Relaxed structures from a DFT study of 3-hexyne adsorbed on bare θ-TaN(0001), ending in Ta

They can include metastable forms and reference structures, such as a clean host or a free molecule. Learned potentials proposed many of the starting structures, and made any amorphous part.

A slab (C6H10N36Ta48), relaxed in r2SCAN+rVV10 with the first 36 atoms held:
100
Lattice="10.1499 0 0 -5.0749 8.79 0 0 0 33" pbc="T T F"
Ta 0 0 5
Ta 5.075 0 5
Ta 2.537 1.465 5
Ta 7.612 1.465 5
Ta 0 2.93 5
Ta 5.075 2.93 5
Ta -2.537 4.395 5
Ta 2.537 4.395 5
Ta 0 5.86 5
Ta 5.075 5.86 5
Ta -2.537 7.325 5
Ta 2.537 7.325 5
N 3.383 0 6.44
N 8.458 0 6.44
N 0.846 1.465 6.44
N 5.921 1.465 6.44
N -1.692 2.93 6.44
N 3.383 2.93 6.44
N 0.846 4.395 6.44
N 5.921 4.395 6.44
N -1.692 5.86 6.44
N 3.383 5.86 6.44
N -4.229 7.325 6.44
N 0.846 7.325 6.44
Ta 0 0 7.88
Ta 5.075 0 7.88
Ta 2.537 1.465 7.88
Ta 7.612 1.465 7.88
Ta 0 2.93 7.88
Ta 5.075 2.93 7.88
Ta -2.537 4.395 7.88
Ta 2.537 4.395 7.88
Ta 0 5.86 7.88
Ta 5.075 5.86 7.88
Ta -2.537 7.325 7.88
Ta 2.537 7.325 7.88
N 3.385 0.001 9.325
N 8.458 -0.001 9.319
N 0.847 1.465 9.322
N 5.918 1.463 9.325
N 3.382 2.931 9.326
N 8.456 2.929 9.32
N 0.848 4.395 9.325
N 5.918 4.393 9.323
N -1.692 5.859 9.321
N 3.381 5.856 9.324
N -4.228 7.324 9.32
N 0.844 7.325 9.326
Ta 0.004 0 10.76
Ta 2.541 1.467 10.774
Ta 7.609 1.464 10.764
Ta 0.002 2.931 10.765
Ta 5.071 2.927 10.775
Ta 2.538 4.394 10.78
Ta 7.61 4.391 10.762
Ta -0.004 5.86 10.769
Ta 5.073 5.858 10.766
Ta -2.535 7.327 10.766
Ta 2.54 7.328 10.766
Ta 0 8.788 10.78
N 3.385 -0.001 12.193
N 8.476 0.012 12.158
N 0.847 1.466 12.171
N 5.917 1.46 12.193
N 3.384 2.926 12.199
N 8.451 2.922 12.171
N 0.854 4.392 12.186
N 5.917 4.393 12.174
N -1.713 5.85 12.163
N 3.379 5.85 12.185
N -4.22 7.325 12.172
N 0.844 7.326 12.195
Ta 0.005 0.014 13.637
Ta 2.539 1.465 13.649
Ta 7.619 1.483 13.632
Ta -0.032 2.895 13.629
Ta 7.598 4.396 13.641
Ta -0.053 5.822 13.637
Ta 5.117 5.863 13.633
Ta -2.562 7.328 13.636
Ta 2.603 7.359 13.626
Ta 5.07 2.922 13.653
Ta 2.494 4.458 13.709
Ta 0.026 8.737 13.71
C 0.938 7.202 15.139
C 1.654 5.962 15.153
H 2.512 4.088 15.827
H 4.8 0.058 15.877
C 2.125 5.068 16.271
C 0.41 8.04 16.282
H 7.255 0.47 16.533
H 4.008 6.098 16.569
H 1.268 4.71 16.852
H -0.29 7.446 16.879
C 3.249 5.579 17.163
C 1.437 8.751 17.153
H 3.731 4.748 17.681
H 6.023 0.705 17.785
H 1.964 8.048 17.797
H 2.874 6.274 17.914

The free adsorbate (C6H10), relaxed in r2SCAN+rVV10:
16
C6H10
C -0.099 -2.785 0.547
C -0.751 -1.914 -0.531
C -0.227 -0.558 -0.553
C 0.233 0.556 -0.554
C 0.756 1.911 -0.533
C 0.093 2.788 0.534
H 0.977 -2.854 0.385
H -0.517 -3.792 0.529
H -0.263 -2.359 1.537
H -1.833 -1.88 -0.37
H -0.606 -2.374 -1.513
H 1.837 1.878 -0.361
H 0.621 2.366 -1.519
H -0.981 2.856 0.361
H 0.512 3.795 0.515
H 0.248 2.367 1.527

A slab (C6H10N36Ta48), relaxed in rev-vdW-DF2 with the first 36 atoms held:
100
Lattice="10.1844 0 0 -5.0922 8.8199 0 0 0 33.1122" pbc="T T F"
Ta 0 0 5.017
Ta 5.092 0 5.017
Ta 2.546 1.47 5.017
Ta 7.638 1.47 5.017
Ta 0 2.94 5.017
Ta 5.092 2.94 5.017
Ta -2.546 4.41 5.017
Ta 2.546 4.41 5.017
Ta 0 5.88 5.017
Ta 5.092 5.88 5.017
Ta -2.546 7.35 5.017
Ta 2.546 7.35 5.017
N 3.394 0 6.462
N 8.487 0 6.462
N 0.849 1.47 6.462
N 5.941 1.47 6.462
N -1.698 2.94 6.462
N 3.395 2.94 6.462
N 0.849 4.41 6.462
N 5.941 4.41 6.462
N -1.698 5.88 6.462
N 3.394 5.88 6.462
N -4.243 7.35 6.462
N 0.849 7.35 6.462
Ta 0 0 7.907
Ta 5.092 0 7.907
Ta 2.546 1.47 7.907
Ta 7.638 1.47 7.907
Ta 0 2.94 7.907
Ta 5.092 2.94 7.907
Ta -2.546 4.41 7.907
Ta 2.546 4.41 7.907
Ta 0 5.88 7.907
Ta 5.092 5.88 7.907
Ta -2.546 7.35 7.907
Ta 2.546 7.35 7.907
N 8.486 0.001 9.352
N 0.851 1.468 9.354
N 5.938 1.471 9.356
N -1.697 2.939 9.351
N 3.397 2.938 9.356
N 0.85 4.409 9.352
N 5.94 4.408 9.357
N -1.699 5.882 9.355
N 3.394 5.88 9.351
N -4.241 7.349 9.355
N 0.846 7.351 9.354
N -1.698 8.818 9.357
Ta 5.088 0.003 10.811
Ta 2.551 1.468 10.811
Ta 7.635 1.472 10.802
Ta 0.005 2.938 10.798
Ta 5.093 2.942 10.816
Ta -2.543 4.407 10.803
Ta 2.55 4.407 10.802
Ta -0.001 5.881 10.802
Ta 5.089 5.881 10.802
Ta -2.545 7.352 10.815
Ta 2.543 7.353 10.798
Ta -5.09 8.818 10.802
N 3.397 0.003 12.237
N 8.477 0.004 12.215
N 0.85 1.465 12.216
N 5.939 1.473 12.235
N -1.68 2.925 12.203
N 3.398 2.94 12.235
N 0.857 4.404 12.214
N 5.94 4.409 12.235
N -1.699 5.889 12.225
N 3.373 5.887 12.203
N 0.845 7.349 12.215
N -4.233 7.351 12.226
Ta 5.084 0.003 13.693
Ta 10.161 0.028 13.675
Ta 2.552 1.463 13.693
Ta 7.643 1.451 13.679
Ta 0.004 2.926 13.683
Ta 5.123 2.994 13.746
Ta -2.485 4.381 13.672
Ta 2.527 4.402 13.679
Ta 0.038 5.872 13.674
Ta 5.037 5.914 13.67
Ta -2.584 7.279 13.743
Ta 2.532 7.346 13.683
C 6.015 4.54 15.18
C 6.734 5.786 15.197
H 4.962 2.819 16.014
H -2.4 7.512 15.991
C 5.543 3.725 16.372
C -2.982 6.608 16.374
H 7.403 2.654 16.706
H 5.35 7.7 16.7
H 4.779 4.295 16.93
H -2.213 6.055 16.94
C 6.653 3.215 17.287
C -4.084 7.144 17.285
H 7.169 4.049 17.783
H 5.58 6.322 17.799
H -3.667 7.819 18.048
H 6.244 2.552 18.064

A slab (C6H10N36Ta48), relaxed in vdW-DF2 with the first 36 atoms held:
100
Lattice="10.427 0 0 -5.2135 9.03 0 0 0 33.9009" pbc="T T F"
Ta 0 0 5.136
Ta 5.214 0 5.136
Ta 2.606 1.505 5.136
Ta 7.82 1.505 5.136
Ta 0 3.01 5.136
Ta 5.214 3.01 5.136
Ta -2.606 4.515 5.136
Ta 2.606 4.515 5.136
Ta 0 6.02 5.136
Ta 5.213 6.02 5.136
Ta -2.606 7.525 5.136
Ta 2.606 7.525 5.136
N 3.475 0 6.616
N 8.689 0 6.616
N 0.869 1.505 6.616
N 6.083 1.505 6.616
N -1.738 3.01 6.616
N 3.475 3.01 6.616
N 0.869 4.515 6.616
N 6.083 4.515 6.616
N -1.738 6.02 6.616
N 3.475 6.02 6.616
N -4.345 7.525 6.616
N 0.869 7.525 6.616
Ta 0 0 8.095
Ta 5.214 0 8.095
Ta 2.606 1.505 8.095
Ta 7.82 1.505 8.095
Ta 0 3.01 8.095
Ta 5.214 3.01 8.095
Ta -2.606 4.515 8.095
Ta 2.606 4.515 8.095
Ta 0 6.02 8.095
Ta 5.213 6.02 8.095
Ta -2.606 7.525 8.095
Ta 2.606 7.525 8.095
N 8.688 0.001 9.574
N 0.87 1.503 9.576
N 6.08 1.506 9.578
N -1.738 3.01 9.574
N 3.477 3.008 9.579
N 0.87 4.514 9.574
N 6.082 4.513 9.581
N -1.74 6.022 9.578
N 3.475 6.02 9.574
N -4.342 7.524 9.578
N 0.867 7.526 9.576
N -1.739 9.028 9.58
Ta 5.209 0.003 11.068
Ta 2.611 1.503 11.068
Ta 7.816 1.508 11.06
Ta 0.004 3.01 11.056
Ta 5.214 3.011 11.075
Ta -2.605 4.513 11.064
Ta 2.611 4.513 11.06
Ta -0.002 6.022 11.059
Ta 5.21 6.021 11.063
Ta -2.606 7.526 11.075
Ta 2.604 7.529 11.056
Ta -5.212 9.029 11.059
N 3.478 0.004 12.518
N 8.679 0.007 12.496
N 0.867 1.499 12.497
N 6.08 1.508 12.516
N -1.722 3.002 12.488
N 3.478 3.01 12.516
N 0.879 4.51 12.495
N 6.079 4.511 12.525
N -1.744 6.024 12.512
N 3.459 6.029 12.487
N -4.338 7.52 12.512
N 0.865 7.522 12.497
Ta 5.201 0.01 14.024
Ta 10.397 0.035 14.004
Ta 2.619 1.498 14.024
Ta 7.824 1.481 14.008
Ta 0.007 2.992 14.016
Ta -2.531 4.478 14.018
Ta 2.582 4.505 14.009
Ta 0.046 6.011 14.004
Ta 5.141 6.063 14.014
Ta 2.586 7.523 14.015
Ta 5.249 3.074 14.072
Ta -2.651 7.443 14.069
C 6.174 4.67 15.565
C 6.884 5.926 15.576
H 5.116 3.01 16.505
H -2.493 7.592 16.498
C 5.704 3.901 16.814
C -3.087 6.705 16.819
H 7.551 2.8 17.208
H 5.503 7.832 17.181
H 4.978 4.512 17.36
H -2.365 6.103 17.381
C 6.22 7.23 17.744
C 6.818 3.397 17.756
H 7.346 4.225 18.232
H 5.674 6.412 18.217
H 6.387 2.774 18.544
H -3.778 7.854 18.531
